Relaxed surfaces of MnIr4 (I4/m)

Miller indices refer to the conventional cell with roughly a = 6.0 Å, c = 3.8 Å. A slab's termination, or an adsorbate's site, needn't be the most stable one. Unless it was free, the lattice is the bulk crystal's, which may come from another functional.

A (121) slab (40 Ir and 10 Mn atoms), relaxed in PBEsol:
50
Lattice="7.0818 0 0 3.0221 8.7634 0 0 0 23.0964" pbc="T T F"
Mn 3.543 2.049 7.138
Mn 5.054 6.431 7.138
Ir 1.519 0.279 7.238
Ir 6.1 1.163 7.235
Ir 8.095 2.953 7.226
Ir 5.543 3.783 7.232
Ir 3.03 4.661 7.238
Ir 7.611 5.544 7.235
Ir 9.606 7.335 7.226
Ir 7.054 8.165 7.232
Mn 7.08 0.003 9.326
Mn 8.591 4.384 9.326
Ir 4.558 0.901 9.371
Ir 2.007 1.763 9.355
Ir 6.581 2.618 9.392
Ir 4.035 3.493 9.378
Ir 6.069 5.283 9.371
Ir 3.518 6.144 9.355
Ir 8.092 7 9.392
Ir 5.546 7.874 9.378
Ir 3.047 0.592 11.55
Mn 5.052 2.34 11.548
Ir 2.533 3.23 11.537
Ir 7.057 4.089 11.547
Ir 4.558 4.974 11.55
Mn 6.563 6.722 11.548
Ir 4.045 7.611 11.537
Ir 8.568 8.471 11.547
Ir 7.57 1.451 11.559
Ir 9.081 5.833 11.559
Ir 6.069 1.188 13.718
Ir 3.523 2.063 13.704
Ir 1.015 2.918 13.741
Ir 5.546 3.78 13.726
Ir 7.58 5.57 13.718
Ir 5.034 6.444 13.704
Ir 2.526 7.3 13.741
Ir 7.057 8.161 13.726
Mn 1.513 0.296 13.77
Mn 3.024 4.678 13.77
Ir 7.074 0.02 15.858
Ir 4.561 0.897 15.865
Ir 2.009 1.728 15.87
Ir 4.004 3.518 15.861
Ir 8.585 4.402 15.858
Ir 6.072 5.279 15.865
Ir 3.52 6.109 15.87
Ir 5.515 7.9 15.861
Mn 6.56 2.632 15.958
Mn 8.072 7.014 15.958

A (231) slab (56 Ir and 14 Mn atoms), relaxed in PBEsol:
70
Lattice="9.2698 0 0 -0.758 9.6283 0 0 0 24.9588" pbc="T T F"
Mn 8.501 0.38 7.271
Ir 1.547 1.684 7.585
Ir 6.221 1.691 7.579
Ir 8.514 2.952 7.848
Ir 3.864 2.954 7.853
Ir 1.516 4.232 8.141
Ir 6.153 4.232 8.128
Ir 3.879 5.506 8.459
Ir 8.513 5.53 8.452
Mn 1.539 6.828 8.663
Mn 6.175 6.82 8.652
Ir 3.858 8.069 9.018
Ir 8.495 8.089 8.963
Ir 1.555 9.416 9.286
Ir 6.164 9.396 9.25
Ir 4.603 1.058 9.509
Ir -0.018 1.081 9.601
Ir 2.351 2.415 9.937
Ir 6.971 2.423 9.931
Mn 0.004 3.737 10.183
Mn 4.642 3.725 10.184
Ir 2.325 5.022 10.522
Ir 6.957 5.022 10.506
Ir 0.027 6.329 10.849
Ir 4.654 6.343 10.843
Ir 2.298 7.644 11.142
Ir 6.944 7.646 11.12
Ir 0.004 8.953 11.42
Ir 4.632 8.954 11.42
Mn 3.071 0.615 11.702
Mn 7.706 0.618 11.701
Ir 0.774 1.907 12.013
Ir 5.397 1.903 11.979
Ir 3.104 3.2 12.338
Ir 7.737 3.205 12.318
Ir 0.757 4.531 12.641
Ir 5.391 4.536 12.621
Ir 7.72 5.829 12.946
Ir 3.098 5.833 12.979
Mn 0.789 7.117 13.258
Mn 5.424 7.12 13.256
Ir 3.104 8.41 13.539
Ir 7.732 8.411 13.539
Ir 1.551 0.09 13.839
Ir 6.196 0.091 13.817
Ir 3.84 1.392 14.115
Ir 8.467 1.407 14.11
Ir 6.17 2.714 14.437
Ir 1.538 2.713 14.453
Mn 3.853 4.011 14.774
Mn 8.491 3.999 14.776
Ir 1.523 5.313 15.028
Ir 6.144 5.321 15.022
Ir 8.512 6.654 15.357
Ir 3.891 6.677 15.45
Ir 6.181 7.948 15.673
Ir 1.573 7.967 15.709
Ir 3.879 9.295 15.94
Ir 8.511 9.275 15.995
Mn 2.319 0.915 16.307
Mn 6.955 0.907 16.296
Ir -0.018 2.205 16.507
Ir 4.616 2.23 16.5
Ir 2.341 3.504 16.831
Ir 6.978 3.503 16.818
Ir -0.019 4.784 17.111
Ir 4.63 4.781 17.106
Ir 2.274 6.044 17.38
Ir 6.948 6.052 17.373
Mn -0.007 7.356 17.688

A (101) slab (32 Ir and 8 Mn atoms), relaxed in PBEsol with the first 16 atoms held:
40
Lattice="5.9814 0 0 0 7.0818 0 0 0 26.4808" pbc="T T F"
Ir 3.604 1.007 11.011
Ir 0.614 4.548 11.011
Ir 1.211 0.022 11.635
Ir 4.202 3.563 11.635
Ir 1.779 2.526 12.292
Ir 4.77 6.067 12.292
Ir 5.368 1.542 12.916
Ir 2.377 5.083 12.916
Mn 2.991 0.519 13.565
Mn 0 4.06 13.565
Ir 3.604 3.037 14.213
Ir 0.614 6.578 14.213
Ir 1.211 2.052 14.837
Ir 4.202 5.593 14.837
Ir 4.77 1.015 15.494
Ir 1.779 4.556 15.494
Mn 5.945 0.018 7.286
Mn 2.955 3.559 7.286
Ir 0.599 2.538 7.933
Ir 3.59 6.078 7.933
Ir 4.202 1.555 8.439
Ir 1.211 5.096 8.439
Ir 1.811 0.517 9.007
Ir 4.802 4.058 9.007
Ir 2.384 3.036 9.746
Ir 5.375 6.577 9.746
Mn 5.967 2.026 10.361
Mn 2.976 5.567 10.361
Ir 2.401 0.036 16.089
Ir 5.392 3.577 16.089
Mn 2.988 2.553 16.744
Mn 5.979 6.094 16.744
Ir 0.581 1.509 17.397
Ir 3.572 5.05 17.397
Ir 4.186 0.494 18.119
Ir 1.196 4.035 18.119
Ir 4.739 3.028 18.587
Ir 1.749 6.569 18.587
Ir 2.411 2.014 19.097
Ir 5.401 5.555 19.097
